Relaxed structures from a DFT study of SiH2I adsorbed on Si-terminated C49-TiSi2(021) (axes a < c < b)

They can include metastable forms and reference structures, such as a clean host or a free molecule. Learned potentials proposed many of the starting structures, and made any amorphous part.

A slab (H2ISi61Ti30), relaxed in rev-vdW-DF2 with the first 50 atoms held:
94
Lattice="11.7086 0 0 -1.6479 11.592 0 0 0 25" pbc="T T F"
Si 1.822 2.099 6
Si 10.859 4.418 6
Si 8.188 6.736 6
Si 5.517 9.055 6
Si 2.845 11.373 6
Si 8.806 2.053 6.371
Si 6.135 4.371 6.371
Si 3.464 6.689 6.371
Si 0.793 9.008 6.371
Si 9.83 11.326 6.371
Ti 7.108 0.096 7.026
Ti 4.437 2.414 7.026
Ti 1.766 4.732 7.026
Ti -0.906 7.051 7.026
Ti 8.132 9.369 7.026
Ti 11.299 2.226 7.299
Ti 8.627 4.544 7.299
Ti 5.956 6.863 7.299
Ti 3.285 9.181 7.299
Ti 0.614 11.499 7.299
Si 9.6 0.269 7.954
Si 6.929 2.587 7.954
Si 4.258 4.906 7.954
Si 1.586 7.224 7.954
Si -1.085 9.543 7.954
Si 4.876 0.222 8.325
Si 2.205 2.541 8.325
Si -0.466 4.859 8.325
Si 8.571 7.177 8.325
Si 5.9 9.496 8.325
Si 0.732 0.844 9.162
Si 9.77 3.162 9.162
Si 7.098 5.481 9.162
Si 4.427 7.799 9.162
Si 1.756 10.117 9.162
Si 7.717 0.797 9.533
Si 5.045 3.115 9.533
Si 2.374 5.434 9.533
Si -0.297 7.752 9.533
Si 8.74 10.07 9.533
Ti 3.347 1.158 10.188
Ti 0.676 3.477 10.188
Ti 9.713 5.795 10.188
Ti 7.042 8.114 10.188
Ti 4.371 10.432 10.188
Ti 10.209 0.97 10.46
Ti 7.538 3.289 10.46
Ti 4.866 5.607 10.46
Ti 2.195 7.926 10.46
Ti -0.476 10.244 10.46
Si 5.844 1.338 11.136
Si 0.502 5.977 11.135
Si 9.538 8.291 11.132
Si 6.866 10.61 11.131
Si 3.178 3.661 11.153
Si 1.113 1.282 11.482
Si 10.177 3.638 11.503
Si 7.508 5.957 11.511
Si 4.842 8.272 11.51
Si 2.169 10.588 11.504
Si 8.699 1.941 12.317
Si 6.036 4.261 12.326
Si 3.369 6.576 12.325
Si 0.697 8.886 12.318
Si 9.723 11.202 12.328
Si 3.939 1.826 12.849
Si 1.251 4.155 12.841
Si 10.287 6.464 12.809
Si 7.62 8.78 12.802
Si 4.956 11.093 12.8
Ti 11.214 2.171 13.311
Ti 8.585 4.488 13.325
Ti 5.911 6.813 13.342
Ti 3.236 9.133 13.323
Ti 0.571 11.411 13.313
Ti 6.461 2.045 13.616
Ti 1.117 6.684 13.617
Ti 10.154 9.004 13.61
Ti 7.486 11.32 13.611
Ti 3.815 4.396 13.663
Si 1.964 2.272 14.252
Si 4.811 0.091 14.358
Si -0.579 4.774 14.367
Si 8.484 7.093 14.367
Si 5.826 9.401 14.366
Si 8.889 2.142 14.631
Si 6.275 4.471 14.632
Si 3.547 6.846 14.63
Si 0.87 9.103 14.633
Si 9.924 11.433 14.644
H 3.837 4.367 15.639
Si 2.747 3.359 16.125
H 1.774 4.193 16.885
I 4.006 1.975 17.732

A slab (H2ISi61Ti30), relaxed in rev-vdW-DF2 with the first 50 atoms held:
94
Lattice="11.7086 0 0 -1.6479 11.592 0 0 0 25" pbc="T T F"
Si 1.822 2.099 6
Si 10.859 4.418 6
Si 8.188 6.736 6
Si 5.517 9.055 6
Si 2.845 11.373 6
Si 8.806 2.053 6.371
Si 6.135 4.371 6.371
Si 3.464 6.689 6.371
Si 0.793 9.008 6.371
Si 9.83 11.326 6.371
Ti 7.108 0.096 7.026
Ti 4.437 2.414 7.026
Ti 1.766 4.732 7.026
Ti -0.906 7.051 7.026
Ti 8.132 9.369 7.026
Ti 11.299 2.226 7.299
Ti 8.627 4.544 7.299
Ti 5.956 6.863 7.299
Ti 3.285 9.181 7.299
Ti 0.614 11.499 7.299
Si 9.6 0.269 7.954
Si 6.929 2.587 7.954
Si 4.258 4.906 7.954
Si 1.586 7.224 7.954
Si -1.085 9.543 7.954
Si 4.876 0.222 8.325
Si 2.205 2.541 8.325
Si -0.466 4.859 8.325
Si 8.571 7.177 8.325
Si 5.9 9.496 8.325
Si 0.732 0.844 9.162
Si 9.77 3.162 9.162
Si 7.098 5.481 9.162
Si 4.427 7.799 9.162
Si 1.756 10.117 9.162
Si 7.717 0.797 9.533
Si 5.045 3.115 9.533
Si 2.374 5.434 9.533
Si -0.297 7.752 9.533
Si 8.74 10.07 9.533
Ti 3.347 1.158 10.188
Ti 0.676 3.477 10.188
Ti 9.713 5.795 10.188
Ti 7.042 8.114 10.188
Ti 4.371 10.432 10.188
Ti 10.209 0.97 10.46
Ti 7.538 3.289 10.46
Ti 4.866 5.607 10.46
Ti 2.195 7.926 10.46
Ti -0.476 10.244 10.46
Si 5.842 1.337 11.132
Si 3.18 3.656 11.131
Si 9.538 8.3 11.132
Si 6.867 10.608 11.133
Si 0.505 5.978 11.152
Si 1.146 1.316 11.507
Si 10.154 3.605 11.483
Si 7.507 5.957 11.507
Si 4.841 8.278 11.512
Si 2.172 10.595 11.512
Si 8.7 1.93 12.329
Si 6.033 4.26 12.321
Si 3.374 6.58 12.316
Si 0.698 8.903 12.315
Si 9.734 11.209 12.32
Si 3.927 1.819 12.81
Si 1.282 4.131 12.845
Si 10.276 6.488 12.846
Si 7.614 8.779 12.812
Si 4.948 11.097 12.8
Ti 11.247 2.145 13.309
Ti 8.555 4.483 13.309
Ti 5.909 6.804 13.329
Ti 3.237 9.126 13.34
Ti 0.562 11.445 13.329
Ti 6.459 2.042 13.61
Ti 3.788 4.365 13.62
Ti 1.143 6.714 13.606
Ti 10.155 9.002 13.619
Ti 7.479 11.318 13.61
Si -0.632 4.667 14.226
Si 4.803 0.12 14.365
Si 2.141 2.414 14.375
Si 8.457 7.093 14.377
Si 5.808 9.409 14.365
Si 8.898 2.157 14.644
Si 6.223 4.458 14.635
Si 3.566 6.783 14.628
Si 0.871 9.123 14.627
Si 9.904 11.426 14.635
Si -0.493 4.773 16.56
H 0.055 3.492 17.095
H 9.861 5.023 17.137
I 0.975 6.568 17.486

A slab (H2ISi61Ti30), relaxed in rev-vdW-DF2 with the first 50 atoms held:
94
Lattice="11.7086 0 0 -1.6479 11.592 0 0 0 25" pbc="T T F"
Si 1.822 2.099 6
Si 10.859 4.418 6
Si 8.188 6.736 6
Si 5.517 9.055 6
Si 2.845 11.373 6
Si 8.806 2.053 6.371
Si 6.135 4.371 6.371
Si 3.464 6.689 6.371
Si 0.793 9.008 6.371
Si 9.83 11.326 6.371
Ti 7.108 0.096 7.026
Ti 4.437 2.414 7.026
Ti 1.766 4.732 7.026
Ti -0.906 7.051 7.026
Ti 8.132 9.369 7.026
Ti 11.299 2.226 7.299
Ti 8.627 4.544 7.299
Ti 5.956 6.863 7.299
Ti 3.285 9.181 7.299
Ti 0.614 11.499 7.299
Si 9.6 0.269 7.954
Si 6.929 2.587 7.954
Si 4.258 4.906 7.954
Si 1.586 7.224 7.954
Si -1.085 9.543 7.954
Si 4.876 0.222 8.325
Si 2.205 2.541 8.325
Si -0.466 4.859 8.325
Si 8.571 7.177 8.325
Si 5.9 9.496 8.325
Si 0.732 0.844 9.162
Si 9.77 3.162 9.162
Si 7.098 5.481 9.162
Si 4.427 7.799 9.162
Si 1.756 10.117 9.162
Si 7.717 0.797 9.533
Si 5.045 3.115 9.533
Si 2.374 5.434 9.533
Si -0.297 7.752 9.533
Si 8.74 10.07 9.533
Ti 3.347 1.158 10.188
Ti 0.676 3.477 10.188
Ti 9.713 5.795 10.188
Ti 7.042 8.114 10.188
Ti 4.371 10.432 10.188
Ti 10.209 0.97 10.46
Ti 7.538 3.289 10.46
Ti 4.866 5.607 10.46
Ti 2.195 7.926 10.46
Ti -0.476 10.244 10.46
Si 5.844 1.34 11.135
Si 3.172 3.654 11.133
Si 0.5 5.973 11.131
Si 9.539 8.293 11.136
Si 6.872 10.616 11.153
Si 1.142 1.32 11.511
Si 10.184 3.635 11.509
Si 7.512 5.952 11.504
Si 4.808 8.238 11.482
Si 2.163 10.594 11.504
Si 8.712 1.939 12.325
Si 6.04 4.249 12.318
Si 3.357 6.565 12.328
Si 0.685 8.897 12.317
Si 9.731 11.217 12.326
Si 3.921 1.827 12.81
Si 1.254 4.144 12.802
Si 10.299 6.457 12.8
Si 7.633 8.781 12.848
Si 4.947 11.111 12.841
Ti 11.254 2.176 13.341
Ti 8.578 4.497 13.321
Ti 5.913 6.774 13.313
Ti 3.201 9.126 13.311
Ti 0.571 11.443 13.325
Ti 6.461 2.047 13.617
Ti 3.788 4.367 13.61
Ti 1.12 6.683 13.611
Ti 10.156 9 13.617
Ti 7.509 11.352 13.664
Si 5.661 9.227 14.251
Si 4.765 0.137 14.367
Si 2.118 2.457 14.366
Si -0.539 4.765 14.366
Si 8.507 7.045 14.358
Si 8.89 2.212 14.629
Si 6.213 4.467 14.633
Si 3.558 6.796 14.644
Si 0.876 9.098 14.631
Si 9.969 11.426 14.633
H 7.535 11.328 15.639
Si 6.443 10.319 16.122
H 5.461 11.149 16.872
I 7.706 8.943 17.731

A slab (H2ISi61Ti30), relaxed in rev-vdW-DF2 with the first 50 atoms held:
94
Lattice="11.7086 0 0 -1.6479 11.592 0 0 0 25" pbc="T T F"
Si 1.822 2.099 6
Si 10.859 4.418 6
Si 8.188 6.736 6
Si 5.517 9.055 6
Si 2.845 11.373 6
Si 8.806 2.053 6.371
Si 6.135 4.371 6.371
Si 3.464 6.689 6.371
Si 0.793 9.008 6.371
Si 9.83 11.326 6.371
Ti 7.108 0.096 7.026
Ti 4.437 2.414 7.026
Ti 1.766 4.732 7.026
Ti -0.906 7.051 7.026
Ti 8.132 9.369 7.026
Ti 11.299 2.226 7.299
Ti 8.627 4.544 7.299
Ti 5.956 6.863 7.299
Ti 3.285 9.181 7.299
Ti 0.614 11.499 7.299
Si 9.6 0.269 7.954
Si 6.929 2.587 7.954
Si 4.258 4.906 7.954
Si 1.586 7.224 7.954
Si -1.085 9.543 7.954
Si 4.876 0.222 8.325
Si 2.205 2.541 8.325
Si -0.466 4.859 8.325
Si 8.571 7.177 8.325
Si 5.9 9.496 8.325
Si 0.732 0.844 9.162
Si 9.77 3.162 9.162
Si 7.098 5.481 9.162
Si 4.427 7.799 9.162
Si 1.756 10.117 9.162
Si 7.717 0.797 9.533
Si 5.045 3.115 9.533
Si 2.374 5.434 9.533
Si -0.297 7.752 9.533
Si 8.74 10.07 9.533
Ti 3.347 1.158 10.188
Ti 0.676 3.477 10.188
Ti 9.713 5.795 10.188
Ti 7.042 8.114 10.188
Ti 4.371 10.432 10.188
Ti 10.209 0.97 10.46
Ti 7.538 3.289 10.46
Ti 4.866 5.607 10.46
Ti 2.195 7.926 10.46
Ti -0.476 10.244 10.46
Si 5.845 1.339 11.13
Si 3.172 3.67 11.139
Si 0.516 5.976 11.139
Si 9.54 8.294 11.13
Si 6.869 10.613 11.143
Si 1.149 1.319 11.507
Si 10.182 3.642 11.507
Si 7.518 5.937 11.479
Si 4.815 8.246 11.51
Si 2.149 10.597 11.479
Si 8.709 1.954 12.319
Si 6.022 4.263 12.325
Si 0.702 8.88 12.325
Si 9.746 11.216 12.319
Si 3.412 6.63 12.551
Si 3.929 1.834 12.78
Si 1.244 4.132 12.776
Si 10.3 6.467 12.78
Si 7.644 8.795 12.799
Si 4.959 11.125 12.798
Ti 11.243 2.162 13.315
Ti 8.563 4.501 13.317
Ti 6.035 6.799 13.303
Ti 3.212 9.251 13.303
Ti 0.58 11.43 13.317
Ti 6.464 2.076 13.61
Ti 3.762 4.323 13.639
Ti 1.078 6.651 13.639
Ti 10.182 9.01 13.61
Ti 7.517 11.36 13.603
Si 4.785 0.174 14.327
Si 2.079 2.364 14.28
Si -0.625 4.709 14.279
Si 8.536 7.081 14.327
Si 5.93 9.534 14.461
Si 8.882 2.169 14.634
Si 6.183 4.506 14.638
Si 0.92 9.074 14.638
Si 9.935 11.417 14.634
Si 4.462 7.835 14.977
I 2.313 5.363 16.079
Si 3.848 7.181 17.081
H 2.927 8.029 17.895
H 4.796 6.422 17.95

A slab (H2ISi61Ti30), relaxed in rev-vdW-DF2 with the first 50 atoms held:
94
Lattice="11.7086 0 0 -1.6479 11.592 0 0 0 25" pbc="T T F"
Si 1.822 2.099 6
Si 10.859 4.418 6
Si 8.188 6.736 6
Si 5.517 9.055 6
Si 2.845 11.373 6
Si 8.806 2.053 6.371
Si 6.135 4.371 6.371
Si 3.464 6.689 6.371
Si 0.793 9.008 6.371
Si 9.83 11.326 6.371
Ti 7.108 0.096 7.026
Ti 4.437 2.414 7.026
Ti 1.766 4.732 7.026
Ti -0.906 7.051 7.026
Ti 8.132 9.369 7.026
Ti 11.299 2.226 7.299
Ti 8.627 4.544 7.299
Ti 5.956 6.863 7.299
Ti 3.285 9.181 7.299
Ti 0.614 11.499 7.299
Si 9.6 0.269 7.954
Si 6.929 2.587 7.954
Si 4.258 4.906 7.954
Si 1.586 7.224 7.954
Si -1.085 9.543 7.954
Si 4.876 0.222 8.325
Si 2.205 2.541 8.325
Si -0.466 4.859 8.325
Si 8.571 7.177 8.325
Si 5.9 9.496 8.325
Si 0.732 0.844 9.162
Si 9.77 3.162 9.162
Si 7.098 5.481 9.162
Si 4.427 7.799 9.162
Si 1.756 10.117 9.162
Si 7.717 0.797 9.533
Si 5.045 3.115 9.533
Si 2.374 5.434 9.533
Si -0.297 7.752 9.533
Si 8.74 10.07 9.533
Ti 3.347 1.158 10.188
Ti 0.676 3.477 10.188
Ti 9.713 5.795 10.188
Ti 7.042 8.114 10.188
Ti 4.371 10.432 10.188
Ti 10.209 0.97 10.46
Ti 7.538 3.289 10.46
Ti 4.866 5.607 10.46
Ti 2.195 7.926 10.46
Ti -0.476 10.244 10.46
Si 5.853 1.332 11.125
Si 3.166 3.66 11.135
Si 0.506 5.963 11.137
Si 9.527 8.311 11.117
Si 6.866 10.606 11.128
Si 1.142 1.328 11.527
Si 10.196 3.631 11.532
Si 7.518 5.962 11.515
Si 4.843 8.28 11.516
Si 2.168 10.605 11.519
Si 6.051 4.265 12.326
Si 3.373 6.583 12.321
Si 0.699 8.914 12.331
Si 9.736 11.225 12.31
Si 8.748 1.956 12.391
Si 10.274 6.514 12.736
Si 3.945 1.822 12.763
Si 1.266 4.143 12.848
Si 7.613 8.766 12.811
Si 4.941 11.09 12.795
Ti 8.594 4.512 13.341
Ti 5.905 6.8 13.336
Ti 3.231 9.123 13.335
Ti 11.287 2.174 13.44
Ti 0.555 11.458 13.361
Ti 6.458 2.037 13.586
Ti 3.804 4.362 13.615
Ti 1.12 6.705 13.607
Ti 10.142 9.014 13.598
Ti 7.468 11.293 13.563
Si -0.618 4.904 14.302
Si 5.81 9.389 14.35
Si 4.782 0.143 14.35
Si 2.231 2.398 14.366
Si 8.497 7.07 14.353
Si 6.227 4.455 14.645
Si 3.545 6.782 14.632
Si 0.866 9.11 14.649
Si 9.865 11.369 14.652
Si 8.752 2.042 14.782
H 0.166 2.535 15.251
Si 10.54 2.583 16.128
H 10.648 3.866 16.884
I 11.18 0.772 17.765
